Relaxed surfaces of MnNb3O4 (Pm-3n)

Miller indices refer to the conventional cell with roughly a = 8.4 Å. A slab's termination, or an adsorbate's site, needn't be the most stable one. Unless it was free, the lattice is the bulk crystal's, which may come from another functional.

A (100) slab (12 Mn, 36 Nb and 48 O atoms, net moment 0.7 μB), relaxed in r2SCAN with the first 48 atoms held:
96
Lattice="8.3712 0 0 -0.0031 8.3712 0 0 0 29.4755" pbc="T T F"
O 2.01 2.102 5.719
O 6.384 2.099 5.715
O 2.002 6.268 5.721
O 6.369 6.264 5.723
Mn 4.186 2.131 6.11
Mn 4.196 6.267 6.126
Nb 2.03 0.003 6.155
Nb 6.348 0.003 6.159
Nb 2.024 4.183 6.222
Nb 6.357 4.177 6.229
Nb 0.008 2.101 6.257
Nb -0.001 6.288 6.251
Nb 0.008 0.001 8.108
O 2.111 0.005 8.135
Nb 4.197 0 8.067
O 6.277 0.006 8.141
Mn 0.013 4.195 8.14
O 4.192 2.082 8.241
O 2.113 4.19 8.195
Nb 4.194 4.186 8.216
O 6.275 4.19 8.203
O 0.003 6.299 8.25
O 4.186 6.289 8.238
O 0.001 2.077 8.258
Mn 2.097 0.01 10.326
Mn 6.283 -0.001 10.336
Nb 0.002 2.097 10.333
O 2.086 2.117 10.332
Nb 4.189 2.138 10.332
O 6.288 2.113 10.329
Nb 2.137 4.191 10.33
Nb 6.241 4.189 10.332
Nb 4.189 6.242 10.33
Nb 0.004 6.283 10.329
O 2.09 6.268 10.333
O 6.292 6.264 10.33
O 2.102 0.002 12.439
Nb 4.188 0.006 12.424
O 6.271 0.005 12.443
O 0.005 2.081 12.418
O 4.19 2.091 12.408
O 2.11 4.188 12.429
Nb 4.187 4.19 12.383
O 6.262 4.189 12.435
Mn 8.368 4.195 12.424
O 0.002 6.301 12.413
O 4.186 6.293 12.405
Nb 0.003 0.005 12.464
Nb 2.068 0.002 14.519
Nb 6.31 0 14.522
Nb 0 2.053 14.525
O 2.078 2.104 14.501
Mn 4.18 2.086 14.542
O 6.29 2.1 14.502
Nb 2.1 4.188 14.524
Nb 6.271 4.183 14.527
Nb 0 6.328 14.524
O 2.079 6.276 14.505
Mn 4.189 6.297 14.532
O 6.295 6.269 14.504
O 2.109 0.001 16.606
O 6.263 0.004 16.612
Nb 8.368 0.003 16.561
O 0.005 2.071 16.593
O 4.186 2.083 16.636
Mn 0.009 4.184 16.594
O 2.108 4.19 16.572
O 6.266 4.189 16.578
O 0.001 6.301 16.59
O 4.183 6.287 16.633
Nb 4.184 8.37 16.602
Nb 4.186 4.185 16.651
O 2.074 2.127 18.638
O 6.291 2.124 18.639
O 6.291 6.249 18.639
O 2.077 6.25 18.637
Mn 2.061 0.004 18.746
Nb 8.366 2.011 18.746
Nb 4.181 2.157 18.749
Nb 4.183 6.218 18.748
Nb -0.001 6.351 18.746
Nb 2.144 4.186 18.759
Nb 6.218 4.186 18.754
Mn 6.34 8.368 18.762
Nb 0.04 0.012 20.713
Nb 4.211 0.002 20.679
O 8.361 2.053 20.719
O 2.111 4.188 20.737
Nb 4.188 4.188 20.697
O 6.247 4.188 20.744
O 8.362 6.323 20.707
O 2.118 0.002 20.754
O 6.228 0.003 20.762
O 4.18 2.084 20.772
O 4.178 6.291 20.772
Mn 8.362 4.19 20.886

A (100) slab with H added as an adsorbate (1 H, 12 Mn, 36 Nb and 48 O atoms, net moment 0.7 μB), relaxed in r2SCAN with the first 48 atoms held:
97
Lattice="8.3712 0 0 -0.0031 8.3712 0 0 0 29.4755" pbc="T T F"
Mn 8.362 4.189 6.081
O 2.116 0.002 6.211
O 6.221 0.002 6.203
O 4.178 2.084 6.202
O 8.361 2.053 6.245
O 2.109 4.188 6.232
O 6.245 4.187 6.223
O 4.176 6.291 6.203
Nb 0.052 0.011 6.25
Nb 4.218 0.002 6.289
Nb 4.186 4.188 6.275
O 8.361 6.322 6.256
Mn 2.065 0.004 8.228
Nb 8.367 2.009 8.218
Nb 4.181 2.153 8.227
Nb 2.146 4.186 8.212
Nb 6.215 4.186 8.215
Nb 4.184 6.221 8.228
Nb -0.001 6.352 8.218
Mn 6.338 8.368 8.212
O 2.075 2.123 8.327
O 6.289 2.12 8.324
O 2.078 6.254 8.328
O 6.29 6.252 8.326
O 4.188 2.084 10.347
Nb 4.188 4.187 10.326
Nb 0.003 0.001 10.407
O 2.106 0.002 10.385
Nb 4.19 0 10.366
O 6.275 0.004 10.381
O 0.001 2.076 10.355
Mn 0.006 4.183 10.366
O 2.113 4.189 10.377
O 6.264 4.19 10.372
O -0.002 6.296 10.361
O 4.184 6.286 10.351
Nb 2.055 0.004 12.46
Nb 6.322 0.002 12.458
Nb 0.001 2.055 12.458
O 2.076 2.107 12.46
Mn 4.183 2.096 12.454
O 6.296 2.101 12.461
Nb 2.094 4.191 12.461
Nb 6.28 4.187 12.457
Nb 0.002 6.322 12.46
O 2.078 6.276 12.457
Mn 4.192 6.281 12.464
O 6.298 6.27 12.458
Nb 0.006 0.004 14.514
O 2.101 0.004 14.533
O 6.275 0.005 14.53
Nb 4.189 0.009 14.558
O 0.005 2.083 14.565
O 4.191 2.089 14.584
Mn 0 4.194 14.56
O 2.111 4.188 14.558
Nb 4.189 4.192 14.607
O 6.26 4.191 14.555
O 0 6.3 14.571
O 4.184 6.298 14.589
Mn 2.099 0.009 16.645
Mn 6.287 0.005 16.633
Nb 8.369 2.11 16.627
Nb 2.137 4.192 16.615
Nb 6.237 4.194 16.617
Nb -0.001 6.283 16.632
O 2.09 2.111 16.692
Nb 4.185 2.137 16.672
O 6.281 2.113 16.693
Nb 4.184 6.248 16.674
O 2.091 6.273 16.692
O 6.282 6.273 16.693
O 0.003 2.078 18.715
O 0.002 6.304 18.727
O 2.109 0.011 18.848
O 6.277 0.013 18.843
O 4.191 2.086 18.759
Mn 0.007 4.195 18.825
O 2.107 4.191 18.772
Nb 4.193 4.188 18.767
O 6.275 4.194 18.767
O 4.184 6.29 18.761
Nb 0.007 0.006 18.861
Nb 4.195 0.001 18.915
Nb 0.005 2.096 20.725
Nb 2.01 4.185 20.734
Nb 6.367 4.182 20.734
Nb 0.001 6.301 20.732
Nb 2.016 0.009 20.824
Nb 6.363 0.008 20.82
Mn 4.186 2.115 20.874
Mn 4.191 6.271 20.864
O 2.015 6.259 21.246
O 6.357 6.259 21.244
O 2.015 2.117 21.251
O 6.369 2.116 21.25
H 0.003 8.349 21.488

A (100) slab with H added as an adsorbate (1 H, 12 Mn, 36 Nb and 48 O atoms, net moment 0.6 μB), relaxed in r2SCAN with the first 48 atoms held:
97
Lattice="8.3712 0 0 -0.0031 8.3712 0 0 0 29.4755" pbc="T T F"
Mn 8.362 4.189 6.081
O 2.116 0.002 6.211
O 6.221 0.002 6.203
O 4.178 2.084 6.202
O 8.361 2.053 6.245
O 2.109 4.188 6.232
O 6.245 4.187 6.223
O 4.176 6.291 6.203
Nb 0.052 0.011 6.25
Nb 4.218 0.002 6.289
Nb 4.186 4.188 6.275
O 8.361 6.322 6.256
Mn 2.065 0.004 8.228
Nb 8.367 2.009 8.218
Nb 4.181 2.153 8.227
Nb 2.146 4.186 8.212
Nb 6.215 4.186 8.215
Nb 4.184 6.221 8.228
Nb -0.001 6.352 8.218
Mn 6.338 8.368 8.212
O 2.075 2.123 8.327
O 6.289 2.12 8.324
O 2.078 6.254 8.328
O 6.29 6.252 8.326
O 4.188 2.084 10.347
Nb 4.188 4.187 10.326
Nb 0.003 0.001 10.407
O 2.106 0.002 10.385
Nb 4.19 0 10.366
O 6.275 0.004 10.381
O 0.001 2.076 10.355
Mn 0.006 4.183 10.366
O 2.113 4.189 10.377
O 6.264 4.19 10.372
O -0.002 6.296 10.361
O 4.184 6.286 10.351
Nb 2.055 0.004 12.46
Nb 6.322 0.002 12.458
Nb 0.001 2.055 12.458
O 2.076 2.107 12.46
Mn 4.183 2.096 12.454
O 6.296 2.101 12.461
Nb 2.094 4.191 12.461
Nb 6.28 4.187 12.457
Nb 0.002 6.322 12.46
O 2.078 6.276 12.457
Mn 4.192 6.281 12.464
O 6.298 6.27 12.458
Nb 0.004 0.004 14.515
O 2.1 0.003 14.533
O 6.274 0.004 14.53
Nb 4.187 0.009 14.558
O 0.004 2.082 14.565
O 4.192 2.089 14.585
Mn 0 4.193 14.567
O 2.113 4.188 14.56
Nb 4.189 4.192 14.606
O 6.259 4.191 14.556
O 0 6.301 14.569
O 4.185 6.298 14.589
Mn 2.1 0.009 16.642
Mn 6.29 0.005 16.631
Nb -0.002 2.115 16.625
Nb 2.139 4.192 16.617
Nb 6.238 4.195 16.619
Nb -0.001 6.276 16.629
O 2.089 2.112 16.693
Nb 4.186 2.134 16.673
O 6.283 2.114 16.692
O 2.091 6.271 16.692
Nb 4.184 6.251 16.674
O 6.284 6.273 16.692
O 0 2.077 18.72
O 0.001 6.307 18.727
O 2.109 0.011 18.838
O 6.275 0.012 18.831
O 4.192 2.09 18.757
Mn 0.009 4.198 18.822
O 2.116 4.195 18.781
Nb 4.193 4.187 18.762
O 6.267 4.195 18.774
O 4.183 6.288 18.759
Nb 0.007 0.007 18.863
Nb 4.194 0.002 18.908
Nb 0.004 2.116 20.734
Nb 2.002 4.188 20.749
Nb 6.374 4.184 20.744
Nb -0.002 6.297 20.736
Nb 2.013 0.011 20.815
Nb 6.363 0.01 20.809
Mn 4.185 2.126 20.87
Mn 4.191 6.293 20.854
O 2.027 2.099 21.247
O 6.357 2.096 21.248
O 2.019 6.279 21.242
O 6.347 6.276 21.24
H 0.003 4.186 21.444

A (100) slab with H added as an adsorbate (1 H, 12 Mn, 36 Nb and 48 O atoms, net moment 0.2 μB), relaxed in r2SCAN with the first 48 atoms held:
97
Lattice="8.3712 0 0 -0.0031 8.3712 0 0 0 29.4755" pbc="T T F"
Mn 8.362 4.189 6.081
O 2.116 0.002 6.211
O 6.221 0.002 6.203
O 4.178 2.084 6.202
O 8.361 2.053 6.245
O 2.109 4.188 6.232
O 6.245 4.187 6.223
O 4.176 6.291 6.203
Nb 0.052 0.011 6.25
Nb 4.218 0.002 6.289
Nb 4.186 4.188 6.275
O 8.361 6.322 6.256
Mn 2.065 0.004 8.228
Nb 8.367 2.009 8.218
Nb 4.181 2.153 8.227
Nb 2.146 4.186 8.212
Nb 6.215 4.186 8.215
Nb 4.184 6.221 8.228
Nb -0.001 6.352 8.218
Mn 6.338 8.368 8.212
O 2.075 2.123 8.327
O 6.289 2.12 8.324
O 2.078 6.254 8.328
O 6.29 6.252 8.326
O 4.188 2.084 10.347
Nb 4.188 4.187 10.326
Nb 0.003 0.001 10.407
O 2.106 0.002 10.385
Nb 4.19 0 10.366
O 6.275 0.004 10.381
O 0.001 2.076 10.355
Mn 0.006 4.183 10.366
O 2.113 4.189 10.377
O 6.264 4.19 10.372
O -0.002 6.296 10.361
O 4.184 6.286 10.351
Nb 2.055 0.004 12.46
Nb 6.322 0.002 12.458
Nb 0.001 2.055 12.458
O 2.076 2.107 12.46
Mn 4.183 2.096 12.454
O 6.296 2.101 12.461
Nb 2.094 4.191 12.461
Nb 6.28 4.187 12.457
Nb 0.002 6.322 12.46
O 2.078 6.276 12.457
Mn 4.192 6.281 12.464
O 6.298 6.27 12.458
Nb 0.004 0.004 14.514
O 2.1 0.003 14.532
O 6.272 0.005 14.529
Nb 4.186 0.01 14.562
O 0.006 2.082 14.564
O 4.192 2.092 14.577
Mn 0 4.192 14.566
O 2.11 4.188 14.559
Nb 4.189 4.191 14.608
O 6.26 4.191 14.557
O 0 6.3 14.568
O 4.185 6.297 14.583
Mn 2.098 0.01 16.649
Mn 6.295 0.007 16.635
Nb 8.367 2.11 16.626
Nb 2.137 4.194 16.62
Nb 6.241 4.196 16.625
Nb -0.002 6.28 16.63
O 2.087 2.11 16.691
Nb 4.183 2.12 16.66
O 6.283 2.111 16.69
O 2.089 6.276 16.687
Nb 4.184 6.264 16.664
O 6.283 6.276 16.691
O 0 2.093 18.719
O 4.193 2.084 18.742
O 0.002 6.296 18.724
O 4.184 6.302 18.747
O 6.28 0.01 18.847
Mn 0.007 4.2 18.808
O 2.115 4.191 18.783
Nb 4.188 4.195 18.756
O 6.264 4.197 18.777
Nb 0.009 0.005 18.889
O 2.111 0.01 18.861
Nb 4.2 0.008 18.924
Nb 0.007 2.145 20.715
Nb -0.001 6.247 20.721
Nb 2.003 0.005 20.839
Nb 6.368 0.005 20.829
Nb 2.176 4.183 20.764
Nb 6.205 4.182 20.759
Mn 4.186 2.096 20.88
Mn 4.19 6.286 20.867
O 1.997 2.107 21.274
O 6.392 2.107 21.271
O 2.001 6.272 21.267
O 6.37 6.272 21.265
H 4.186 4.126 21.596

A (100) slab (12 Mn, 36 Nb and 48 O atoms, net moment 0.5 μB), relaxed in r2SCAN with the first 48 atoms held:
96
Lattice="8.3712 0 0 -0.0031 8.3712 0 0 0 29.4755" pbc="T T F"
Mn 8.362 4.189 6.081
O 2.116 0.002 6.211
O 6.221 0.002 6.203
O 4.178 2.084 6.202
O 8.361 2.053 6.245
O 2.109 4.188 6.232
O 6.245 4.187 6.223
O 4.176 6.291 6.203
Nb 0.052 0.011 6.25
Nb 4.218 0.002 6.289
Nb 4.186 4.188 6.275
O 8.361 6.322 6.256
Mn 2.065 0.004 8.228
Nb 8.367 2.009 8.218
Nb 4.181 2.153 8.227
Nb 2.146 4.186 8.212
Nb 6.215 4.186 8.215
Nb 4.184 6.221 8.228
Nb -0.001 6.352 8.218
Mn 6.338 8.368 8.212
O 2.075 2.123 8.327
O 6.289 2.12 8.324
O 2.078 6.254 8.328
O 6.29 6.252 8.326
O 4.188 2.084 10.347
Nb 4.188 4.187 10.326
Nb 0.003 0.001 10.407
O 2.106 0.002 10.385
Nb 4.19 0 10.366
O 6.275 0.004 10.381
O 0.001 2.076 10.355
Mn 0.006 4.183 10.366
O 2.113 4.189 10.377
O 6.264 4.19 10.372
O -0.002 6.296 10.361
O 4.184 6.286 10.351
Nb 2.055 0.004 12.46
Nb 6.322 0.002 12.458
Nb 0.001 2.055 12.458
O 2.076 2.107 12.46
Mn 4.183 2.096 12.454
O 6.296 2.101 12.461
Nb 2.094 4.191 12.461
Nb 6.28 4.187 12.457
Nb 0.002 6.322 12.46
O 2.078 6.276 12.457
Mn 4.192 6.281 12.464
O 6.298 6.27 12.458
Nb 0.005 0.003 14.515
O 2.1 0.003 14.533
O 6.274 0.004 14.531
Nb 4.188 0.01 14.558
O 0.005 2.082 14.562
O 4.192 2.089 14.584
Mn 0 4.193 14.566
O 2.112 4.187 14.559
Nb 4.189 4.192 14.609
O 6.259 4.19 14.555
O 0 6.3 14.566
O 4.185 6.298 14.59
Mn 2.098 0.009 16.646
Mn 6.289 0.005 16.635
Nb 8.367 2.112 16.621
Nb 2.139 4.192 16.618
Nb 6.239 4.194 16.62
Nb -0.001 6.278 16.626
O 2.088 2.111 16.693
Nb 4.184 2.134 16.674
O 6.282 2.112 16.693
O 2.09 6.272 16.693
Nb 4.183 6.251 16.676
O 6.283 6.273 16.692
O 0 2.078 18.709
O 0 6.301 18.718
O 2.112 0.007 18.845
O 6.274 0.009 18.837
O 4.192 2.087 18.756
Mn 0.011 4.197 18.829
O 2.112 4.192 18.779
Nb 4.192 4.189 18.775
O 6.273 4.194 18.771
O 4.185 6.29 18.76
Nb 0.008 0.003 18.867
Nb 4.196 0.002 18.925
Nb 0.006 2.107 20.709
Nb 2.021 4.184 20.747
Nb 6.357 4.178 20.74
Nb -0.003 6.286 20.714
Nb 2.025 0.005 20.826
Nb 6.352 0.005 20.821
Mn 4.185 2.133 20.879
Mn 4.194 6.276 20.865
O 2.006 2.105 21.263
O 6.388 2.102 21.267
O 1.996 6.268 21.259
O 6.369 6.264 21.257
